Relaxed structures from a DFT study of one added water molecule (whole or as two hydroxyls) in amorphous Ga-Zn oxide (Ga:Zn = 2:1)

They can include metastable forms and reference structures, such as a clean host or a free molecule. Learned potentials proposed many of the starting structures, and made any amorphous part.

A periodic cell (Ga48H2O97Zn24), relaxed in r2SCAN:
171
Lattice="12.9038 0 0 0 12.9038 0 0 0 12.9038" pbc="T T T"
Ga 9.174 3.163 0.129
Ga 5.61 2.507 0.235
Zn 2.511 4.582 0.216
O 9.091 0.129 0.265
O 11.027 2.593 0.289
O 5.848 0.548 0.448
Ga 4.834 9.209 0.44
Ga 12.254 10.76 0.499
O 4.361 10.953 0.554
O 0.807 3.686 0.688
O 3.755 2.958 0.787
O 1.742 0.655 1.109
O 9.136 10.255 1.245
O 11.575 12.412 1.233
O 8.761 6.766 1.336
O 6.473 8.846 1.259
O 11.909 6.162 1.355
O 11.744 9.264 1.429
Ga 1.927 7.765 1.503
O 3.77 8.182 1.54
Ga 6.939 7.017 1.552
Ga 9.77 11.925 1.582
Ga 5.224 12.146 1.631
O 2.024 5.932 1.804
O 8.977 2.728 1.948
O 5.965 3.041 2.024
Zn 12.835 0.723 2.147
Zn 0.311 4.884 2.118
Ga 7.633 9.946 2.135
Ga 10.321 6.459 2.278
O 6.805 11.608 2.427
Zn 10.721 3.15 2.53
Ga 4.173 3.242 2.554
O 1.264 8.924 2.739
Ga 2.518 0.514 2.774
Ga 7.528 2.947 3.01
O 4.048 12.425 3.019
O 5.939 6.844 3.058
O 12.22 2.268 3.167
Ga 12.234 8.975 3.205
O 10.344 4.923 3.295
Ga 4.525 8.004 3.261
O 9.393 12.228 3.346
O 10.575 7.91 3.42
O 3.04 2.149 3.519
O 0.996 12.754 3.534
O 4.147 4.652 3.638
Zn 2.487 5.564 3.815
O 7.911 9.291 3.842
Ga 7.664 12.581 3.82
O 7.19 1.412 4.019
O 7.631 4.448 4.02
O 0.673 4.677 4.028
O 4.949 9.668 3.98
O 11.961 10.637 4.124
Zn 5.872 5.229 4.307
O 3.084 7.432 4.303
Ga 0.122 2.986 4.648
Zn 3.755 11.207 4.555
O 0.042 7.979 4.72
Ga 9.316 8.314 4.684
Ga 1.719 8.755 4.69
Zn 10.289 11.222 4.829
Ga 9.309 5.09 4.874
Ga 6.51 9.904 4.937
Ga 0.394 11.691 4.896
O 1.929 10.606 5.021
O 8.501 6.761 5.093
Zn 12.601 6.135 5.158
O 7.072 11.619 5.287
Ga 2.99 2.271 5.424
O 1.248 1.772 5.514
Zn 6.156 1.814 5.595
O 4.302 1.101 5.805
O 10.952 5.596 5.904
O 5.192 6.159 5.915
O 9.768 9.528 5.99
Zn 6.947 6.895 6.197
O 9.537 12.384 6.156
O 12.165 3.015 6.294
O 6.176 3.554 6.318
O 9.204 3.752 6.28
O 3.029 3.875 6.287
Zn 3.649 7.169 6.35
O 12.461 12.582 6.338
O 1.245 6.144 6.408
O 6.475 8.783 6.368
O 4.352 11.248 6.486
O 2.463 8.635 6.679
Ga 0.143 1.372 7.047
Ga 10.897 4.138 7.034
Ga 7.881 12.309 7.004
O 6.59 0.684 7.139
Zn 4.738 4.53 7.114
Ga 4.844 0.008 7.218
Ga 7.665 3.916 7.288
Ga 1.988 4.858 7.444
Zn 0.642 7.632 7.433
O 12.497 9.179 7.363
Ga 3.157 10.17 7.44
Ga 10.725 9.478 7.544
O 7.464 5.728 7.642
Ga 10.683 12.694 7.55
O 3.426 5.992 8.016
Ga 6.256 9.418 8.038
O 11.415 1.355 8.154
O 7.042 11.064 8.167
O 1.332 1.241 8.444
O 2.01 11.179 8.412
Zn 0.235 10.588 8.546
O 11.11 11.133 8.481
O 8.927 0.105 8.563
O 4.502 9.377 8.636
H 4.325 2.561 8.778
O 0.963 4.243 8.765
H 3.955 6.096 8.841
O 4.279 0.476 8.857
O 7.855 3.197 8.943
O 4.205 3.524 8.906
O 10.901 4.378 8.871
O 12.681 6.826 9.085
O 10.188 8.561 9.106
O 7.213 8.316 9.186
Ga 7.056 6.41 9.256
Zn 2.453 12.826 9.335
Ga 8.288 1.537 9.513
Ga 12.468 5.078 9.615
Zn 1.388 2.6 9.738
O 5.398 6.088 9.881
Ga 11.274 1.67 9.951
Ga 11.77 8.11 10.012
Ga 7.234 11.563 9.964
Zn 9.293 4.238 10.114
Ga 8.689 8.816 10.224
O 0.143 9.429 10.185
O 8.413 5.955 10.343
Zn 10.552 11.363 10.44
Ga 4.489 9.749 10.458
O 8.694 10.642 10.475
O 7.203 0.42 10.649
O 9.626 2.258 10.626
Zn 4.887 0.453 10.716
O 12.54 2.743 10.684
O 5.585 11.202 10.7
Ga 4.047 3.741 10.754
O 11.453 0.107 10.863
O 2.873 10.032 11.17
O 2.974 0.211 11.304
O 2.365 3.138 11.27
O 5.131 2.384 11.362
O 12.56 5.226 11.5
Ga 5.195 6.506 11.636
Ga 1.25 9.354 11.617
O 11.225 7.677 11.703
O 4.961 8.374 11.702
O 3.897 5.235 11.905
O 8.626 8.167 11.915
O 11.04 10.537 12.071
Ga 8.511 6.322 12.198
Ga 12.417 3.542 12.325
O 9.526 4.77 12.306
Ga 7.523 0.673 12.489
Zn 2.708 11.644 12.485
Zn 10.928 0.692 12.565
Zn 2.47 1.707 12.578
O 7.506 2.517 12.569
Ga 12.456 6.734 12.597
O 1.157 7.765 12.667
O 6.623 6.192 12.811
Zn 10.125 9.033 12.895
O 1.069 10.699 12.889

A periodic cell (Ga48H2O97Zn24), relaxed in HSE06:
171
Lattice="12.9038 0 0 0 12.9038 0 0 0 12.9038" pbc="T T T"
Ga 9.162 3.171 0.143
Ga 5.609 2.49 0.245
Zn 2.51 4.563 0.2
O 9.083 0.132 0.275
O 11.009 2.602 0.283
Ga 4.841 9.208 0.44
O 5.859 0.54 0.46
Ga 12.253 10.769 0.496
O 4.375 10.951 0.549
O 0.787 3.706 0.674
O 3.759 2.951 0.792
O 1.73 0.676 1.132
O 9.123 10.267 1.241
O 11.571 12.416 1.234
O 11.898 6.167 1.347
O 8.757 6.767 1.335
O 6.477 8.854 1.259
O 11.735 9.292 1.442
Ga 6.941 7.027 1.539
Ga 1.928 7.767 1.494
O 3.764 8.203 1.543
Ga 9.77 11.926 1.581
Ga 5.225 12.14 1.634
O 2.027 5.939 1.793
O 8.964 2.734 1.955
O 5.961 3.021 2.032
Zn 0.315 4.901 2.11
Ga 7.632 9.951 2.14
Zn 12.831 0.726 2.164
Ga 10.314 6.462 2.275
O 6.797 11.604 2.441
Zn 10.7 3.147 2.551
Ga 4.173 3.228 2.555
O 1.254 8.907 2.734
Ga 2.516 0.512 2.781
Ga 7.519 2.941 3.021
O 5.926 6.85 3.029
O 4.037 12.411 3.008
O 12.205 2.274 3.18
Ga 12.232 8.981 3.206
O 10.325 4.928 3.29
Ga 4.523 8.012 3.256
O 9.385 12.221 3.342
O 10.574 7.909 3.416
O 3.06 2.134 3.53
O 4.141 4.643 3.624
O 0.998 12.766 3.552
Zn 2.49 5.57 3.786
O 7.915 9.286 3.839
Ga 7.664 12.578 3.825
O 7.194 1.406 4.027
O 7.621 4.441 4.028
O 0.672 4.677 4.022
O 4.962 9.659 3.99
O 11.965 10.637 4.132
Zn 5.864 5.246 4.277
O 3.083 7.44 4.296
Zn 3.756 11.192 4.553
Ga 0.113 2.995 4.652
O 0.043 7.98 4.716
Ga 9.321 8.309 4.682
Ga 1.715 8.753 4.681
Zn 10.288 11.223 4.827
Ga 9.304 5.094 4.874
Ga 6.523 9.897 4.939
Ga 0.398 11.687 4.897
O 1.926 10.596 5.002
O 8.504 6.762 5.096
Zn 12.612 6.137 5.165
O 7.088 11.606 5.288
Ga 2.99 2.273 5.431
O 1.247 1.797 5.521
Zn 6.159 1.806 5.608
O 4.299 1.109 5.816
O 10.957 5.589 5.893
O 5.199 6.164 5.894
O 9.781 9.516 5.986
Zn 6.95 6.899 6.207
O 9.54 12.379 6.162
O 12.156 3.011 6.295
O 6.184 3.539 6.339
O 9.203 3.767 6.283
O 3.033 3.869 6.304
Zn 3.646 7.164 6.338
O 12.473 12.582 6.338
O 1.251 6.145 6.421
O 6.484 8.789 6.375
O 4.342 11.253 6.489
O 2.473 8.642 6.681
Ga 0.142 1.371 7.045
Ga 10.896 4.142 7.028
Ga 7.886 12.302 7.009
O 6.585 0.661 7.135
Zn 4.747 4.532 7.1
Ga 4.839 0.007 7.216
Ga 7.668 3.918 7.294
Zn 0.665 7.641 7.45
O 12.495 9.172 7.369
Ga 3.166 10.168 7.448
Ga 2.002 4.864 7.452
Ga 10.73 9.477 7.542
O 7.446 5.724 7.649
Ga 10.684 12.694 7.55
O 3.445 5.994 8.009
Ga 6.267 9.421 8.042
O 11.42 1.346 8.155
O 7.055 11.059 8.176
O 2.014 11.17 8.414
O 1.32 1.253 8.45
Zn 0.237 10.581 8.545
O 11.108 11.132 8.472
O 8.93 0.109 8.555
O 4.515 9.385 8.64
H 4.332 2.569 8.783
O 0.974 4.269 8.776
H 3.978 6.104 8.828
O 4.274 0.472 8.851
O 7.865 3.187 8.937
O 4.215 3.525 8.922
O 10.908 4.395 8.86
O 12.688 6.838 9.094
O 10.193 8.567 9.104
O 7.225 8.317 9.182
Ga 7.056 6.416 9.258
Zn 2.446 12.833 9.318
Ga 8.295 1.532 9.513
Ga 12.468 5.093 9.608
Zn 1.373 2.621 9.74
Ga 11.277 1.665 9.948
O 5.395 6.119 9.874
Ga 11.772 8.12 10.01
Ga 7.235 11.558 9.97
Zn 9.293 4.234 10.107
Ga 8.695 8.816 10.219
O 0.144 9.43 10.186
O 8.403 5.946 10.343
Zn 10.552 11.365 10.438
Ga 4.494 9.741 10.461
O 8.693 10.637 10.474
O 9.632 2.256 10.61
Zn 4.873 0.445 10.709
O 7.22 0.412 10.652
O 12.533 2.739 10.69
O 5.587 11.195 10.695
Ga 4.051 3.722 10.763
O 11.442 0.112 10.867
O 2.878 10.001 11.175
O 2.967 0.196 11.305
O 2.372 3.127 11.277
O 5.129 2.366 11.376
O 12.535 5.229 11.492
Ga 5.192 6.505 11.629
Ga 1.246 9.346 11.615
O 11.24 7.694 11.7
O 4.963 8.373 11.709
O 3.912 5.222 11.899
O 8.64 8.159 11.903
O 11.043 10.545 12.072
Ga 8.503 6.321 12.191
Ga 12.396 3.549 12.32
O 9.504 4.768 12.309
Ga 7.524 0.674 12.489
Zn 2.717 11.615 12.469
Zn 10.912 0.697 12.567
Zn 2.472 1.686 12.579
O 7.504 2.512 12.578
Ga 12.449 6.732 12.592
O 1.149 7.762 12.666
O 6.621 6.205 12.802
Zn 10.123 9.048 12.892
O 1.063 10.693 12.878

A periodic cell (Ga48H2O97Zn24), relaxed in r2SCAN:
171
Lattice="12.9038 0 0 0 12.9038 0 0 0 12.9038" pbc="T T T"
O 6.643 6.235 0.081
O 9.038 0.22 0.207
Ga 5.588 2.674 0.162
O 10.92 2.691 0.172
Zn 2.487 4.669 0.22
Ga 12.25 10.796 0.233
Ga 9.119 3.256 0.276
O 9.379 5.091 0.275
O 5.796 0.709 0.375
Ga 4.748 9.312 0.507
O 0.8 3.678 0.605
O 4.296 11.062 0.564
O 3.753 3.102 0.745
O 1.783 0.73 1.077
O 9.056 10.347 1.105
O 11.566 12.442 1.076
O 11.905 6.113 1.304
O 6.371 8.906 1.343
O 11.645 9.398 1.302
Ga 9.759 11.975 1.481
Ga 1.861 7.699 1.593
Ga 5.205 12.267 1.584
Ga 6.967 7.127 1.711
O 8.79 7.275 1.678
O 3.631 8.349 1.653
O 2.045 5.875 1.847
Ga 10.127 6.045 1.841
Zn 12.858 0.698 2.025
O 8.941 2.616 2.022
O 5.953 3.146 1.968
Zn 0.323 4.834 2.094
Ga 7.619 10.01 2.09
O 6.798 11.695 2.357
Ga 4.165 3.353 2.53
Zn 10.658 3.007 2.663
Ga 2.529 0.583 2.769
Ga 7.461 2.978 3.016
O 0.961 8.515 2.992
Ga 12.099 9.096 3.013
O 4.064 12.503 3.024
O 12.285 2.28 3.056
O 10.304 4.864 3.234
O 5.908 6.892 3.161
Ga 4.514 8.075 3.31
O 9.403 12.259 3.264
O 3.068 2.223 3.501
O 0.984 12.815 3.485
O 4.125 4.685 3.712
O 10.955 7.777 3.71
O 8.027 9.365 3.793
Ga 7.674 12.615 3.768
O 7.581 4.532 3.938
O 7.136 1.431 3.988
O 0.581 4.725 4.021
Zn 2.422 5.591 3.985
O 5.028 9.723 3.993
O 11.935 10.615 4.1
O 3.156 7.416 4.345
Zn 5.815 5.293 4.418
Zn 3.745 11.179 4.518
Ga 0.12 3.004 4.589
Ga 9.408 8.285 4.606
Zn 12.159 6.344 4.709
Ga 9.238 5.109 4.8
O 1.88 10.558 4.776
Zn 10.227 11.194 4.766
Ga 0.403 11.687 4.806
Ga 1.75 8.666 4.858
Ga 6.607 9.91 4.927
O 8.481 6.798 5.058
O 7.122 11.646 5.253
Ga 3.006 2.477 5.406
O 1.297 1.874 5.492
O 0.708 7.263 5.455
Zn 6.157 1.831 5.579
O 10.862 5.56 5.826
O 4.29 1.343 5.957
O 9.774 9.514 5.954
O 12.035 2.878 6.135
O 9.558 12.399 6.088
O 6.178 3.637 6.181
O 9.153 3.695 6.154
O 2.939 4.152 6.193
O 5.208 6.191 6.17
Zn 7.019 6.92 6.3
O 12.511 12.597 6.251
O 6.574 8.808 6.375
O 4.335 11.398 6.424
Zn 3.651 7.206 6.507
O 2.715 8.853 6.551
Ga 10.872 4.062 6.888
Ga 0.206 1.379 6.995
Ga 7.91 12.304 6.985
O 6.627 0.718 7.12
Zn 4.775 4.498 7.124
Ga 4.857 0.095 7.221
Ga 7.661 3.905 7.191
O 12.525 9.087 7.31
Zn 0.62 7.427 7.404
Ga 10.781 12.662 7.422
Ga 10.763 9.447 7.493
Ga 3.284 10.283 7.483
O 7.582 5.696 7.711
Ga 2.261 4.736 7.845
O 2.348 6.542 7.847
O 11.496 1.304 8.098
Ga 6.322 9.391 8.064
O 7.027 11.078 8.161
O 1.428 1.266 8.385
O 11.163 11.113 8.384
O 2.004 11.192 8.383
O 8.985 0.079 8.493
Zn 0.298 10.447 8.509
O 0.739 4.114 8.564
O 4.569 9.397 8.643
O 10.829 4.27 8.725
O 7.743 3.109 8.816
O 3.796 4.131 8.768
O 4.374 0.128 8.944
O 12.459 6.747 8.976
O 10.169 8.58 9.077
O 7.235 8.204 9.198
Zn 2.451 12.801 9.337
Ga 8.254 1.466 9.401
Ga 7.144 6.296 9.358
H 2.373 7.205 9.424
Ga 12.358 5.014 9.521
Zn 1.393 2.597 9.719
Zn 9.216 4.08 9.817
Ga 11.277 1.648 9.866
Ga 11.736 8.086 9.994
Ga 7.157 11.559 9.983
O 5.598 5.854 10.159
Ga 8.684 8.884 10.189
O 0.141 9.363 10.173
Zn 10.541 11.391 10.293
O 2.384 7.527 10.368
O 8.698 10.692 10.379
O 9.603 2.247 10.478
O 8.487 5.699 10.492
Ga 4.517 9.696 10.484
O 7.128 0.464 10.589
Zn 4.749 0.977 10.585
Ga 4.024 4.111 10.598
O 12.535 2.708 10.65
O 11.432 0.113 10.822
H 2.705 6.787 10.918
O 5.798 10.877 10.912
O 2.907 10.191 11.088
O 5.16 2.761 11.245
O 2.403 3.289 11.168
O 2.947 0.386 11.282
O 12.432 5.218 11.417
Ga 1.421 9.194 11.474
O 11.172 7.655 11.692
Ga 5.225 6.564 11.789
O 4.857 8.367 11.828
O 3.719 5.508 11.89
O 8.561 8.157 11.86
O 10.97 10.504 11.909
Ga 8.416 6.363 12.211
Ga 12.395 3.553 12.264
Ga 7.478 0.775 12.418
Zn 2.666 11.729 12.392
Zn 10.836 0.778 12.467
O 7.526 2.648 12.512
Zn 2.42 1.876 12.55
Ga 12.441 6.73 12.556
O 1.111 7.758 12.765
O 1.09 10.622 12.775
Zn 10.066 9.051 12.861

A periodic cell (Ga48H2O97Zn24), relaxed in HSE06:
171
Lattice="12.9038 0 0 0 12.9038 0 0 0 12.9038" pbc="T T T"
O 6.643 6.246 0.072
O 9.03 0.222 0.22
Ga 5.586 2.66 0.171
O 10.905 2.695 0.158
Zn 2.488 4.656 0.213
Ga 12.247 10.808 0.237
Ga 9.112 3.25 0.29
O 9.357 5.085 0.272
O 5.801 0.701 0.381
Ga 4.754 9.31 0.5
O 0.78 3.697 0.593
O 4.311 11.059 0.557
O 3.756 3.097 0.753
O 1.768 0.754 1.103
O 9.048 10.356 1.109
O 11.56 12.449 1.079
O 11.882 6.113 1.288
O 6.374 8.915 1.342
O 11.641 9.428 1.317
Ga 9.758 11.977 1.484
Ga 1.858 7.716 1.585
O 3.626 8.364 1.646
Ga 5.206 12.26 1.587
Ga 6.966 7.138 1.696
O 8.785 7.266 1.683
O 2.036 5.893 1.829
Ga 10.107 6.027 1.822
Zn 12.851 0.704 2.047
O 8.931 2.624 2.034
O 5.947 3.127 1.976
Zn 0.314 4.852 2.081
Ga 7.619 10.015 2.096
O 6.792 11.694 2.368
Ga 4.165 3.336 2.535
Zn 10.633 3.005 2.71
Ga 2.526 0.581 2.777
Ga 7.451 2.975 3.028
O 0.959 8.523 2.985
Ga 12.102 9.112 3.019
O 4.052 12.49 3.011
O 12.264 2.281 3.082
O 5.895 6.898 3.13
O 10.279 4.87 3.228
Ga 4.512 8.085 3.298
O 9.394 12.255 3.262
O 3.088 2.206 3.516
O 0.986 12.819 3.499
O 4.112 4.681 3.692
O 10.962 7.803 3.726
O 8.028 9.364 3.793
Ga 7.672 12.612 3.774
Zn 2.42 5.607 3.927
O 7.139 1.426 3.996
O 7.566 4.524 3.952
O 0.58 4.729 4.007
O 5.036 9.717 4
O 11.939 10.626 4.106
O 3.154 7.424 4.327
Zn 5.799 5.31 4.392
Zn 3.747 11.171 4.522
Ga 0.119 3.019 4.594
Ga 9.41 8.288 4.611
Zn 12.155 6.37 4.714
Ga 9.228 5.118 4.798
O 1.877 10.558 4.777
Zn 10.226 11.2 4.768
Ga 0.406 11.69 4.811
Ga 1.755 8.67 4.855
Ga 6.614 9.905 4.93
O 8.481 6.804 5.059
O 7.136 11.635 5.254
Ga 3.007 2.466 5.419
O 1.293 1.892 5.495
O 0.707 7.282 5.454
Zn 6.158 1.819 5.59
O 10.86 5.561 5.812
O 4.288 1.33 5.957
O 9.784 9.512 5.956
O 12.044 2.894 6.144
O 9.561 12.401 6.095
O 6.185 3.613 6.206
O 9.157 3.71 6.152
O 2.955 4.126 6.221
O 5.216 6.185 6.152
Zn 7.022 6.923 6.309
O 12.517 12.601 6.254
O 6.581 8.812 6.381
O 4.333 11.396 6.431
Zn 3.648 7.195 6.49
O 2.736 8.856 6.536
Ga 10.871 4.074 6.88
Ga 0.202 1.383 6.992
Ga 7.916 12.298 6.99
O 6.625 0.694 7.118
Zn 4.782 4.492 7.119
Ga 4.857 0.091 7.221
Ga 7.668 3.903 7.192
O 12.525 9.091 7.319
Zn 0.629 7.433 7.403
Ga 10.782 12.665 7.425
Ga 10.769 9.453 7.492
Ga 3.293 10.274 7.484
O 7.578 5.69 7.714
O 2.356 6.54 7.837
Ga 2.278 4.738 7.857
O 11.494 1.304 8.097
Ga 6.332 9.393 8.068
O 7.044 11.072 8.169
O 1.41 1.274 8.388
O 11.165 11.117 8.379
O 2.018 11.175 8.392
O 8.987 0.079 8.491
Zn 0.302 10.446 8.513
O 0.756 4.138 8.586
O 4.582 9.396 8.643
O 10.839 4.288 8.713
O 7.764 3.096 8.805
O 3.806 4.146 8.785
O 4.363 0.156 8.935
O 12.456 6.756 8.971
O 10.176 8.59 9.076
O 7.252 8.205 9.191
Zn 2.447 12.809 9.312
Ga 8.266 1.46 9.406
Ga 7.157 6.3 9.357
H 2.379 7.185 9.424
Ga 12.358 5.031 9.514
Zn 1.374 2.61 9.723
Zn 9.226 4.077 9.799
Ga 11.28 1.642 9.864
Ga 11.739 8.093 9.987
Ga 7.166 11.553 9.988
O 5.617 5.87 10.157
Ga 8.692 8.88 10.188
O 0.147 9.359 10.173
Zn 10.541 11.389 10.293
O 2.382 7.499 10.365
O 8.699 10.682 10.387
O 9.611 2.247 10.468
O 8.492 5.693 10.487
Ga 4.522 9.681 10.481
O 7.152 0.453 10.596
Zn 4.729 0.973 10.591
Ga 4.019 4.093 10.609
O 12.528 2.698 10.659
O 11.42 0.115 10.822
H 2.715 6.768 10.911
O 5.795 10.872 10.89
O 2.916 10.152 11.104
O 2.408 3.272 11.176
O 2.938 0.373 11.284
O 5.158 2.752 11.258
O 12.414 5.219 11.408
Ga 1.409 9.194 11.48
O 11.185 7.666 11.683
Ga 5.226 6.559 11.779
O 4.873 8.363 11.828
O 3.727 5.499 11.88
O 8.578 8.143 11.852
O 10.978 10.509 11.912
Ga 8.407 6.355 12.199
Ga 12.377 3.559 12.258
Ga 7.477 0.773 12.421
Zn 2.679 11.703 12.375
Zn 10.823 0.778 12.468
O 7.522 2.64 12.526
Ga 12.433 6.727 12.548
Zn 2.419 1.857 12.555
O 1.096 7.763 12.765
O 1.081 10.627 12.761
Zn 10.068 9.065 12.861
